Relaxed structures from a DFT study of an adlayer of EtCp on Si-terminated IrSi(011) (axes b < a < c)

They can include metastable forms and reference structures, such as a clean host or a free molecule. Learned potentials proposed many of the starting structures, and made any amorphous part.

A slab (C7H9Ir48Si48), relaxed in rev-vdW-DF2 with the first 48 atoms held:
112
Lattice="13.176 0 0 -5.5698 11.9409 0 0 0 27.5" pbc="T T F"
Si 6.923 2.416 6
Si -0.296 2.818 6
Si 2.237 5.401 6
Si 8.194 5.803 6
Si -2.449 8.386 6
Si 3.507 8.788 6
Si 6.04 11.371 6
Si -1.179 11.774 6
Ir 0.398 0.6 6.788
Ir 4.62 2.107 6.788
Ir 8.888 3.585 6.788
Ir -0.066 5.092 6.788
Ir 4.201 6.571 6.788
Ir 8.423 8.078 6.788
Ir -0.485 9.556 6.788
Ir 3.737 11.063 6.788
Ir 6.696 0.194 7.05
Ir 10.963 1.672 7.05
Ir 2.009 3.179 7.05
Ir 6.277 4.657 7.05
Ir -2.677 6.164 7.05
Ir 1.59 7.643 7.05
Ir 5.812 9.15 7.05
Ir -3.096 10.628 7.05
Si 2.703 0.961 7.837
Si 8.66 1.364 7.837
Si 11.193 3.947 7.837
Si 3.973 4.349 7.837
Si 6.506 6.932 7.837
Si -0.713 7.334 7.837
Si 1.82 9.917 7.837
Si 7.777 10.319 7.837
Si 12.434 0.724 8.916
Si 5.215 1.126 8.916
Si 7.747 3.709 8.916
Si 0.528 4.111 8.916
Si 3.061 6.694 8.916
Si 9.018 7.096 8.916
Si -1.625 9.68 8.916
Si 4.331 10.082 8.916
Ir 10.131 0.415 9.704
Ir 1.222 1.894 9.704
Ir 5.444 3.401 9.704
Ir 9.712 4.879 9.704
Ir 0.758 6.386 9.704
Ir 5.025 7.864 9.704
Ir -3.929 9.371 9.704
Ir 0.339 10.849 9.704
Ir 7.523 1.501 9.912
Ir -1.375 2.975 9.908
Ir 2.837 4.485 9.912
Ir 7.111 5.951 9.9
Ir -1.851 7.475 9.906
Ir 2.432 8.947 9.906
Ir 6.64 10.463 9.947
Ir -2.252 11.932 9.901
Si 9.507 2.646 10.739
Si -1.172 5.253 10.737
Si 4.82 5.64 10.732
Si 7.301 8.251 10.727
Si 0.13 8.624 10.728
Si 2.627 11.223 10.741
Si -4.52 11.597 10.711
Si 3.511 2.27 10.753
Si 0.113 2.143 11.883
Si 6.132 2.476 11.887
Si 8.59 5.096 11.87
Si 1.448 5.459 11.878
Si 3.954 8.081 11.912
Si -3.27 8.477 11.908
Si -0.774 11.096 11.882
Si 5.237 11.438 11.866
Ir 6.276 4.814 12.55
Ir 6.849 0.271 12.598
Ir 10.981 1.838 12.579
Ir 2.157 3.253 12.605
Ir -2.532 6.248 12.555
Ir 1.61 7.809 12.552
Ir -3.079 10.797 12.569
Ir 7.983 7.278 12.699
Ir 5.948 9.242 12.657
Ir 7.48 11.807 12.704
Ir 4.195 1.336 12.809
Ir 8.375 2.869 12.803
Ir -0.493 4.326 12.809
Ir 3.677 5.848 12.765
Ir -1.007 8.841 12.79
Ir 3.309 10.287 12.803
Si 9.099 0.632 13.411
Si 1.84 1.018 13.412
Si 4.415 3.622 13.421
Si 10.352 4.035 13.405
Si -0.276 6.613 13.395
Si 0.971 9.992 13.407
Si 5.681 6.976 13.571
Si 8.232 9.582 13.566
C 6.029 9.159 14.894
H 5.291 9.91 15.196
C 5.733 7.721 15.345
C 7.474 9.448 15.345
H 6.802 5.165 15.716
H 4.782 7.574 15.883
H 7.611 10.399 15.886
C 6.966 7.247 16.045
C 7.917 8.214 16.042
H 9.226 5.576 16.269
H 8.927 8.096 16.436
C 7.086 5.844 16.546
C 8.469 5.457 17.06
H 6.321 5.674 17.327
H 8.483 4.407 17.385
H 8.773 6.078 17.916

A slab (C7H9Ir48Si48), relaxed in rev-vdW-DF2 with the first 48 atoms held:
112
Lattice="13.176 0 0 -5.5698 11.9409 0 0 0 27.5" pbc="T T F"
Si 6.923 2.416 6
Si -0.296 2.818 6
Si 2.237 5.401 6
Si 8.194 5.803 6
Si -2.449 8.386 6
Si 3.507 8.788 6
Si 6.04 11.371 6
Si -1.179 11.774 6
Ir 0.398 0.6 6.788
Ir 4.62 2.107 6.788
Ir 8.888 3.585 6.788
Ir -0.066 5.092 6.788
Ir 4.201 6.571 6.788
Ir 8.423 8.078 6.788
Ir -0.485 9.556 6.788
Ir 3.737 11.063 6.788
Ir 6.696 0.194 7.05
Ir 10.963 1.672 7.05
Ir 2.009 3.179 7.05
Ir 6.277 4.657 7.05
Ir -2.677 6.164 7.05
Ir 1.59 7.643 7.05
Ir 5.812 9.15 7.05
Ir -3.096 10.628 7.05
Si 2.703 0.961 7.837
Si 8.66 1.364 7.837
Si 11.193 3.947 7.837
Si 3.973 4.349 7.837
Si 6.506 6.932 7.837
Si -0.713 7.334 7.837
Si 1.82 9.917 7.837
Si 7.777 10.319 7.837
Si 12.434 0.724 8.916
Si 5.215 1.126 8.916
Si 7.747 3.709 8.916
Si 0.528 4.111 8.916
Si 3.061 6.694 8.916
Si 9.018 7.096 8.916
Si -1.625 9.68 8.916
Si 4.331 10.082 8.916
Ir 10.131 0.415 9.704
Ir 1.222 1.894 9.704
Ir 5.444 3.401 9.704
Ir 9.712 4.879 9.704
Ir 0.758 6.386 9.704
Ir 5.025 7.864 9.704
Ir -3.929 9.371 9.704
Ir 0.339 10.849 9.704
Ir 7.523 1.499 9.912
Ir -1.378 2.966 9.899
Ir 2.835 4.49 9.906
Ir 7.118 5.962 9.906
Ir -1.85 7.477 9.946
Ir 2.434 8.946 9.9
Ir 6.64 10.456 9.913
Ir -2.259 11.93 9.907
Si 3.515 2.268 10.736
Si 9.506 2.655 10.731
Si -1.187 5.264 10.727
Si 4.816 5.639 10.728
Si 7.313 8.237 10.74
Si 0.166 8.613 10.707
Si -4.552 11.602 10.737
Si 2.627 11.225 10.753
Si 0.098 2.108 11.87
Si 6.133 2.472 11.878
Si 8.638 5.092 11.912
Si 1.412 5.488 11.909
Si 3.912 8.109 11.881
Si -3.256 8.45 11.866
Si -0.771 11.099 11.882
Si 5.247 11.429 11.887
Ir 10.96 1.827 12.545
Ir 6.844 0.266 12.607
Ir 2.152 3.261 12.552
Ir 6.293 4.822 12.552
Ir 1.607 7.811 12.564
Ir 5.965 9.225 12.597
Ir -3.079 10.791 12.577
Ir -0.512 4.287 12.7
Ir -2.543 6.255 12.653
Ir -1.012 8.822 12.7
Ir 4.192 1.34 12.808
Ir 8.361 2.86 12.763
Ir 3.676 5.854 12.79
Ir 7.994 7.299 12.802
Ir 3.311 10.29 12.809
Ir 7.491 11.822 12.8
Si 9.102 0.635 13.423
Si 1.861 1.047 13.402
Si 4.408 3.626 13.396
Si 5.655 7.005 13.407
Si 8.215 9.585 13.41
Si 0.955 9.972 13.411
Si 10.362 3.988 13.578
Si -0.262 6.6 13.556
C -2.449 6.183 14.892
H -3.178 6.943 15.196
C 10.412 4.748 15.347
C -0.998 6.454 15.332
H 1.547 5.347 15.65
H 9.463 4.617 15.889
H -0.848 7.387 15.901
C -1.527 4.275 16.023
C -0.536 5.202 16.006
H 1.114 2.919 16.175
H -1.423 3.26 16.409
C 0.874 5.056 16.482
C 1.25 3.663 16.976
H 2.304 3.631 17.288
H 1.063 5.809 17.271
H 0.635 3.357 17.835

A slab (C7H9Ir48Si48), relaxed in rev-vdW-DF2 with the first 48 atoms held:
112
Lattice="13.176 0 0 -5.5698 11.9409 0 0 0 27.5" pbc="T T F"
Si 6.923 2.416 6
Si -0.296 2.818 6
Si 2.237 5.401 6
Si 8.194 5.803 6
Si -2.449 8.386 6
Si 3.507 8.788 6
Si 6.04 11.371 6
Si -1.179 11.774 6
Ir 0.398 0.6 6.788
Ir 4.62 2.107 6.788
Ir 8.888 3.585 6.788
Ir -0.066 5.092 6.788
Ir 4.201 6.571 6.788
Ir 8.423 8.078 6.788
Ir -0.485 9.556 6.788
Ir 3.737 11.063 6.788
Ir 6.696 0.194 7.05
Ir 10.963 1.672 7.05
Ir 2.009 3.179 7.05
Ir 6.277 4.657 7.05
Ir -2.677 6.164 7.05
Ir 1.59 7.643 7.05
Ir 5.812 9.15 7.05
Ir -3.096 10.628 7.05
Si 2.703 0.961 7.837
Si 8.66 1.364 7.837
Si 11.193 3.947 7.837
Si 3.973 4.349 7.837
Si 6.506 6.932 7.837
Si -0.713 7.334 7.837
Si 1.82 9.917 7.837
Si 7.777 10.319 7.837
Si 12.434 0.724 8.916
Si 5.215 1.126 8.916
Si 7.747 3.709 8.916
Si 0.528 4.111 8.916
Si 3.061 6.694 8.916
Si 9.018 7.096 8.916
Si -1.625 9.68 8.916
Si 4.331 10.082 8.916
Ir 10.131 0.415 9.704
Ir 1.222 1.894 9.704
Ir 5.444 3.401 9.704
Ir 9.712 4.879 9.704
Ir 0.758 6.386 9.704
Ir 5.025 7.864 9.704
Ir -3.929 9.371 9.704
Ir 0.339 10.849 9.704
Ir 7.523 1.5 9.912
Ir -1.379 2.966 9.9
Ir 2.835 4.49 9.906
Ir 7.118 5.962 9.906
Ir -1.849 7.478 9.944
Ir 2.434 8.947 9.901
Ir 6.64 10.457 9.912
Ir -2.259 11.93 9.908
Si 3.515 2.268 10.736
Si 9.506 2.655 10.735
Si -1.188 5.264 10.725
Si 4.816 5.639 10.729
Si 7.312 8.238 10.739
Si 0.167 8.612 10.709
Si -4.551 11.602 10.738
Si 2.627 11.226 10.754
Si 0.099 2.109 11.87
Si 6.136 2.474 11.879
Si 8.638 5.091 11.912
Si 1.415 5.49 11.908
Si 3.911 8.111 11.882
Si -3.255 8.454 11.864
Si -0.77 11.1 11.883
Si 5.248 11.432 11.888
Ir 6.844 0.268 12.607
Ir 10.962 1.829 12.55
Ir 2.152 3.263 12.555
Ir 6.294 4.824 12.553
Ir -2.546 6.256 12.643
Ir 1.606 7.811 12.57
Ir 5.965 9.226 12.597
Ir -3.078 10.793 12.58
Ir -0.512 4.29 12.7
Ir -1.011 8.823 12.7
Ir 4.192 1.341 12.808
Ir 8.365 2.863 12.769
Ir 3.677 5.855 12.791
Ir 7.993 7.301 12.799
Ir 3.311 10.292 12.81
Ir 7.492 11.823 12.8
Si 9.103 0.636 13.425
Si 1.861 1.05 13.404
Si 4.409 3.627 13.395
Si 5.656 7.007 13.408
Si 8.215 9.586 13.409
Si 0.955 9.974 13.413
Si 10.37 3.992 13.588
Si -0.262 6.595 13.556
C -2.474 6.204 14.874
H -3.208 6.964 15.165
C -1.031 6.491 15.326
C 10.39 4.777 15.353
H 1.466 4.906 15.706
H -0.897 7.453 15.848
H 9.419 4.65 15.86
C -1.574 4.346 16.097
C -0.587 5.276 16.071
H -1.472 3.353 16.54
C 0.813 5.124 16.576
H 1.406 7.227 16.615
H 0.87 4.238 17.229
C 1.356 6.363 17.295
H 2.373 6.18 17.669
H 0.722 6.638 18.152

A slab (C7H9Ir48Si48), relaxed in rev-vdW-DF2 with the first 48 atoms held:
112
Lattice="13.176 0 0 -5.5698 11.9409 0 0 0 27.5" pbc="T T F"
Si 6.923 2.416 6
Si -0.296 2.818 6
Si 2.237 5.401 6
Si 8.194 5.803 6
Si -2.449 8.386 6
Si 3.507 8.788 6
Si 6.04 11.371 6
Si -1.179 11.774 6
Ir 0.398 0.6 6.788
Ir 4.62 2.107 6.788
Ir 8.888 3.585 6.788
Ir -0.066 5.092 6.788
Ir 4.201 6.571 6.788
Ir 8.423 8.078 6.788
Ir -0.485 9.556 6.788
Ir 3.737 11.063 6.788
Ir 6.696 0.194 7.05
Ir 10.963 1.672 7.05
Ir 2.009 3.179 7.05
Ir 6.277 4.657 7.05
Ir -2.677 6.164 7.05
Ir 1.59 7.643 7.05
Ir 5.812 9.15 7.05
Ir -3.096 10.628 7.05
Si 2.703 0.961 7.837
Si 8.66 1.364 7.837
Si 11.193 3.947 7.837
Si 3.973 4.349 7.837
Si 6.506 6.932 7.837
Si -0.713 7.334 7.837
Si 1.82 9.917 7.837
Si 7.777 10.319 7.837
Si 12.434 0.724 8.916
Si 5.215 1.126 8.916
Si 7.747 3.709 8.916
Si 0.528 4.111 8.916
Si 3.061 6.694 8.916
Si 9.018 7.096 8.916
Si -1.625 9.68 8.916
Si 4.331 10.082 8.916
Ir 10.131 0.415 9.704
Ir 1.222 1.894 9.704
Ir 5.444 3.401 9.704
Ir 9.712 4.879 9.704
Ir 0.758 6.386 9.704
Ir 5.025 7.864 9.704
Ir -3.929 9.371 9.704
Ir 0.339 10.849 9.704
Ir 7.516 1.497 9.9
Ir -1.373 2.977 9.947
Ir 2.836 4.489 9.908
Ir 7.116 5.96 9.906
Ir -1.852 7.48 9.901
Ir 2.423 8.944 9.912
Ir 6.639 10.464 9.906
Ir -2.261 11.93 9.912
Si 3.507 2.272 10.739
Si 9.519 2.641 10.726
Si -1.197 5.284 10.711
Si 4.814 5.636 10.737
Si 7.319 8.241 10.728
Si 2.632 11.23 10.732
Si -4.557 11.602 10.741
Si 0.131 8.619 10.753
Si 0.105 2.118 11.866
Si 6.115 2.476 11.87
Si 8.623 5.098 11.908
Si 1.453 5.486 11.883
Si 3.894 8.098 11.878
Si -3.235 8.467 11.882
Si -0.79 11.082 11.887
Si 5.21 11.477 11.912
Ir 6.837 0.26 12.55
Ir 2.152 3.266 12.579
Ir 6.291 4.824 12.555
Ir -2.531 6.252 12.569
Ir 1.594 7.808 12.605
Ir 5.955 9.238 12.552
Ir -3.091 10.8 12.598
Ir 10.99 1.834 12.656
Ir 8.35 2.848 12.698
Ir -0.509 4.307 12.704
Ir 4.188 1.34 12.803
Ir 3.687 5.86 12.809
Ir 7.997 7.302 12.79
Ir -1.004 8.844 12.809
Ir 3.304 10.283 12.765
Ir 7.482 11.825 12.803
Si 1.855 1.05 13.411
Si 4.409 3.624 13.405
Si -0.296 6.576 13.412
Si 5.668 7.023 13.395
Si 8.203 9.582 13.407
Si 0.974 10.01 13.421
Si 9.049 0.634 13.57
Si 10.332 4.048 13.566
C 10.88 1.872 14.893
H 11.873 1.52 15.195
C 9.701 0.997 15.343
C 10.533 3.304 15.345
H 6.93 0.895 15.711
H 9.97 0.073 15.882
H 11.338 3.829 15.885
C 8.752 1.915 16.044
C 9.228 3.186 16.041
H 6.287 3.265 16.278
H 8.694 4.052 16.436
C 7.428 1.433 16.543
C 6.497 2.524 17.065
H 7.596 0.663 17.32
H 5.539 2.094 17.388
H 6.935 3.055 17.922

A slab (C7H9Ir48Si48), relaxed in rev-vdW-DF2 with the first 48 atoms held:
112
Lattice="13.176 0 0 -5.5698 11.9409 0 0 0 27.5" pbc="T T F"
Si 6.923 2.416 6
Si -0.296 2.818 6
Si 2.237 5.401 6
Si 8.194 5.803 6
Si -2.449 8.386 6
Si 3.507 8.788 6
Si 6.04 11.371 6
Si -1.179 11.774 6
Ir 0.398 0.6 6.788
Ir 4.62 2.107 6.788
Ir 8.888 3.585 6.788
Ir -0.066 5.092 6.788
Ir 4.201 6.571 6.788
Ir 8.423 8.078 6.788
Ir -0.485 9.556 6.788
Ir 3.737 11.063 6.788
Ir 6.696 0.194 7.05
Ir 10.963 1.672 7.05
Ir 2.009 3.179 7.05
Ir 6.277 4.657 7.05
Ir -2.677 6.164 7.05
Ir 1.59 7.643 7.05
Ir 5.812 9.15 7.05
Ir -3.096 10.628 7.05
Si 2.703 0.961 7.837
Si 8.66 1.364 7.837
Si 11.193 3.947 7.837
Si 3.973 4.349 7.837
Si 6.506 6.932 7.837
Si -0.713 7.334 7.837
Si 1.82 9.917 7.837
Si 7.777 10.319 7.837
Si 12.434 0.724 8.916
Si 5.215 1.126 8.916
Si 7.747 3.709 8.916
Si 0.528 4.111 8.916
Si 3.061 6.694 8.916
Si 9.018 7.096 8.916
Si -1.625 9.68 8.916
Si 4.331 10.082 8.916
Ir 10.131 0.415 9.704
Ir 1.222 1.894 9.704
Ir 5.444 3.401 9.704
Ir 9.712 4.879 9.704
Ir 0.758 6.386 9.704
Ir 5.025 7.864 9.704
Ir -3.929 9.371 9.704
Ir 0.339 10.849 9.704
Ir 7.522 1.504 9.908
Ir -1.374 2.975 9.906
Ir 2.834 4.495 9.901
Ir 7.11 5.959 9.912
Ir -1.851 7.479 9.906
Ir 2.425 8.945 9.912
Ir 6.632 10.453 9.9
Ir -2.256 11.933 9.947
Si 3.49 2.299 10.711
Si 9.501 2.651 10.737
Si -1.17 5.256 10.728
Si 7.318 8.245 10.733
Si 0.129 8.617 10.74
Si 2.624 11.227 10.739
Si -4.54 11.597 10.726
Si 4.818 5.634 10.753
Si 0.133 2.113 11.908
Si 6.139 2.5 11.883
Si 8.58 5.113 11.879
Si 1.452 5.481 11.882
Si 3.896 8.096 11.887
Si -3.28 8.492 11.912
Si -0.779 11.073 11.866
Si 5.231 11.431 11.871
Ir 6.838 0.28 12.58
Ir 10.978 1.839 12.555
Ir 2.155 3.266 12.569
Ir 6.281 4.823 12.605
Ir -2.534 6.252 12.552
Ir 1.595 7.814 12.598
Ir 5.954 9.216 12.551
Ir 4.177 1.322 12.704
Ir -3.07 10.79 12.656
Ir 7.466 11.804 12.698
Ir 8.374 2.874 12.809
Ir -0.493 4.317 12.79
Ir 3.682 5.859 12.809
Ir 7.99 7.297 12.765
Ir -1.007 8.84 12.802
Ir 3.304 10.295 12.803
Si 9.096 0.639 13.405
Si 4.39 3.59 13.412
Si 10.354 4.038 13.395
Si -0.286 6.596 13.407
Si 5.66 7.024 13.422
Si 0.971 10.006 13.411
Si 1.842 1.062 13.567
Si 8.166 9.59 13.571
C -3.178 10.828 14.893
H -2.185 10.476 15.194
C 2.044 0.319 15.346
C -4.356 9.952 15.344
H 6.051 9.849 15.711
H 2.849 0.845 15.884
H -4.087 9.027 15.881
C 0.74 0.198 16.045
C 7.871 10.869 16.047
H 10.975 0.277 16.284
H 0.206 1.064 16.441
C 6.547 10.385 16.546
C 5.615 11.474 17.069
H 6.713 9.613 17.32
H 4.657 11.043 17.391
H 11.622 0.062 17.928

A slab (C14H18Ir48Si48), relaxed in rev-vdW-DF2 with the first 48 atoms held:
128
Lattice="13.176 0 0 -5.5698 11.9409 0 0 0 27.5" pbc="T T F"
Si 6.923 2.416 6
Si -0.296 2.818 6
Si 2.237 5.401 6
Si 8.194 5.803 6
Si -2.449 8.386 6
Si 3.507 8.788 6
Si 6.04 11.371 6
Si -1.179 11.774 6
Ir 0.398 0.6 6.788
Ir 4.62 2.107 6.788
Ir 8.888 3.585 6.788
Ir -0.066 5.092 6.788
Ir 4.201 6.571 6.788
Ir 8.423 8.078 6.788
Ir -0.485 9.556 6.788
Ir 3.737 11.063 6.788
Ir 6.696 0.194 7.05
Ir 10.963 1.672 7.05
Ir 2.009 3.179 7.05
Ir 6.277 4.657 7.05
Ir -2.677 6.164 7.05
Ir 1.59 7.643 7.05
Ir 5.812 9.15 7.05
Ir -3.096 10.628 7.05
Si 2.703 0.961 7.837
Si 8.66 1.364 7.837
Si 11.193 3.947 7.837
Si 3.973 4.349 7.837
Si 6.506 6.932 7.837
Si -0.713 7.334 7.837
Si 1.82 9.917 7.837
Si 7.777 10.319 7.837
Si 12.434 0.724 8.916
Si 5.215 1.126 8.916
Si 7.747 3.709 8.916
Si 0.528 4.111 8.916
Si 3.061 6.694 8.916
Si 9.018 7.096 8.916
Si -1.625 9.68 8.916
Si 4.331 10.082 8.916
Ir 10.131 0.415 9.704
Ir 1.222 1.894 9.704
Ir 5.444 3.401 9.704
Ir 9.712 4.879 9.704
Ir 0.758 6.386 9.704
Ir 5.025 7.864 9.704
Ir -3.929 9.371 9.704
Ir 0.339 10.849 9.704
Ir 7.521 1.503 9.907
Ir -1.372 2.973 9.904
Ir 2.836 4.486 9.944
Ir 7.116 5.948 9.89
Ir -1.852 7.473 9.907
Ir 2.431 8.944 9.904
Ir 6.639 10.456 9.945
Ir -2.257 11.918 9.89
Si 3.498 2.274 10.73
Si 9.504 2.647 10.723
Si -1.176 5.249 10.727
Si 4.851 5.626 10.708
Si 7.301 8.244 10.73
Si 0.131 8.618 10.723
Si 2.628 11.219 10.727
Si -4.521 11.596 10.708
Si 0.139 2.1 11.907
Si 6.087 2.478 11.911
Si 8.576 5.082 11.868
Si 1.424 5.44 11.861
Si 3.942 8.071 11.907
Si -3.286 8.449 11.911
Si -0.797 11.053 11.868
Si 5.227 11.41 11.861
Ir 10.975 1.817 12.546
Ir 6.268 4.798 12.544
Ir 1.602 7.787 12.546
Ir -3.104 10.769 12.545
Ir 6.827 0.255 12.553
Ir -2.546 6.225 12.552
Ir 4.163 1.293 12.705
Ir 2.124 3.247 12.656
Ir 3.662 5.81 12.686
Ir 7.966 7.263 12.704
Ir 5.928 9.217 12.658
Ir 7.465 11.781 12.686
Ir 8.355 2.844 12.785
Ir -0.512 4.304 12.797
Ir -1.018 8.814 12.785
Ir 3.291 10.274 12.798
Si 9.084 0.618 13.388
Si 10.33 4.006 13.394
Si -0.289 6.588 13.388
Si 0.957 9.977 13.395
Si 1.842 0.964 13.562
Si 4.421 3.597 13.57
Si 5.645 6.933 13.562
Si 8.224 9.568 13.571
C 2.19 3.167 14.88
C 5.996 9.134 14.882
H 1.453 3.917 15.191
H 5.258 9.883 15.194
C 1.888 1.728 15.33
C 3.635 3.457 15.339
C 5.695 7.694 15.331
C 7.441 9.424 15.339
H 6.757 5.136 15.676
H -2.617 11.112 15.691
H 0.94 1.589 15.876
H 3.762 4.4 15.897
H 4.749 7.554 15.88
H 7.569 10.365 15.901
C 3.121 1.252 16.031
C 4.075 2.216 16.03
C 6.931 7.215 16.024
C 7.884 8.18 16.024
H 9.185 5.535 16.211
H -0.195 11.511 16.25
H 5.086 2.092 16.422
H 8.897 8.055 16.412
C 7.05 5.806 16.512
C -2.333 11.786 16.526
C 8.436 5.407 17.009
C -0.953 11.391 17.041
H 8.45 4.353 17.319
H 6.292 5.632 17.299
H -3.101 11.616 17.306
H -0.942 10.34 17.361
H 4.923 0.068 17.899
H 8.751 6.017 17.869

A slab (C14H18Ir48Si48), relaxed in rev-vdW-DF2 with the first 48 atoms held:
128
Lattice="13.176 0 0 -5.5698 11.9409 0 0 0 27.5" pbc="T T F"
Si 6.923 2.416 6
Si -0.296 2.818 6
Si 2.237 5.401 6
Si 8.194 5.803 6
Si -2.449 8.386 6
Si 3.507 8.788 6
Si 6.04 11.371 6
Si -1.179 11.774 6
Ir 0.398 0.6 6.788
Ir 4.62 2.107 6.788
Ir 8.888 3.585 6.788
Ir -0.066 5.092 6.788
Ir 4.201 6.571 6.788
Ir 8.423 8.078 6.788
Ir -0.485 9.556 6.788
Ir 3.737 11.063 6.788
Ir 6.696 0.194 7.05
Ir 10.963 1.672 7.05
Ir 2.009 3.179 7.05
Ir 6.277 4.657 7.05
Ir -2.677 6.164 7.05
Ir 1.59 7.643 7.05
Ir 5.812 9.15 7.05
Ir -3.096 10.628 7.05
Si 2.703 0.961 7.837
Si 8.66 1.364 7.837
Si 11.193 3.947 7.837
Si 3.973 4.349 7.837
Si 6.506 6.932 7.837
Si -0.713 7.334 7.837
Si 1.82 9.917 7.837
Si 7.777 10.319 7.837
Si 12.434 0.724 8.916
Si 5.215 1.126 8.916
Si 7.747 3.709 8.916
Si 0.528 4.111 8.916
Si 3.061 6.694 8.916
Si 9.018 7.096 8.916
Si -1.625 9.68 8.916
Si 4.331 10.082 8.916
Ir 10.131 0.415 9.704
Ir 1.222 1.894 9.704
Ir 5.444 3.401 9.704
Ir 9.712 4.879 9.704
Ir 0.758 6.386 9.704
Ir 5.025 7.864 9.704
Ir -3.929 9.371 9.704
Ir 0.339 10.849 9.704
Ir 7.512 1.492 9.898
Ir -1.373 2.972 9.942
Ir 2.832 4.481 9.907
Ir 7.112 5.948 9.895
Ir -1.857 7.478 9.895
Ir 2.429 8.941 9.906
Ir 6.634 10.462 9.941
Ir -2.255 11.928 9.898
Si 3.503 2.266 10.742
Si 9.518 2.635 10.712
Si -1.196 5.278 10.696
Si 4.816 5.635 10.718
Si 7.302 8.245 10.71
Si 0.127 8.617 10.729
Si 2.628 11.223 10.718
Si -4.529 11.594 10.692
Si 0.093 2.092 11.865
Si 6.089 2.426 11.873
Si 8.597 5.038 11.9
Si 1.43 5.434 11.878
Si 3.922 8.031 11.908
Si -3.288 8.44 11.907
Si -0.807 11.05 11.883
Si 5.173 11.431 11.891
Ir 6.82 0.214 12.542
Ir 6.26 4.771 12.508
Ir -2.558 6.215 12.529
Ir -3.111 10.762 12.545
Ir 10.972 1.79 12.628
Ir 2.13 3.219 12.585
Ir 1.58 7.767 12.555
Ir 5.919 9.208 12.615
Ir 8.332 2.797 12.68
Ir -0.534 4.274 12.691
Ir 7.958 7.236 12.677
Ir 3.275 10.232 12.74
Ir 7.451 11.767 12.681
Ir 4.163 1.3 12.795
Ir 3.662 5.804 12.754
Ir -1.03 8.801 12.782
Si 1.811 0.978 13.404
Si 4.395 3.585 13.409
Si -0.318 6.543 13.388
Si 0.947 9.96 13.41
Si 10.313 4.006 13.548
Si 8.199 9.543 13.539
Si 9.032 0.582 13.557
Si 5.668 6.933 13.56
C 10.877 1.833 14.862
C 5.991 9.14 14.853
H 11.874 1.491 15.165
H 5.239 9.877 15.157
C 9.706 0.946 15.321
C 10.52 3.264 15.324
C 5.71 7.7 15.323
C 7.43 9.45 15.306
H 6.939 0.818 15.721
H -3.196 8.57 15.763
H 7.56 10.408 15.84
H 9.99 0.03 15.868
H 11.325 3.787 15.868
H 4.758 7.558 15.859
C 8.757 1.855 16.036
C 9.222 3.127 16.033
C 6.947 7.277 16.037
C 7.906 8.234 16.031
H 9.758 6.101 16.06
H 6.286 3.188 16.264
H 8.682 3.984 16.437
H 7.07 6.271 16.444
C 7.439 1.367 16.545
C 9.309 8.161 16.545
C 9.786 6.767 16.936
C 6.504 2.458 17.06
H 7.614 0.605 17.33
H -2.354 6.796 17.304
H 5.549 2.027 17.393
H -3.763 8.86 17.397
H 9.161 6.327 17.727
H 6.944 3.002 17.91
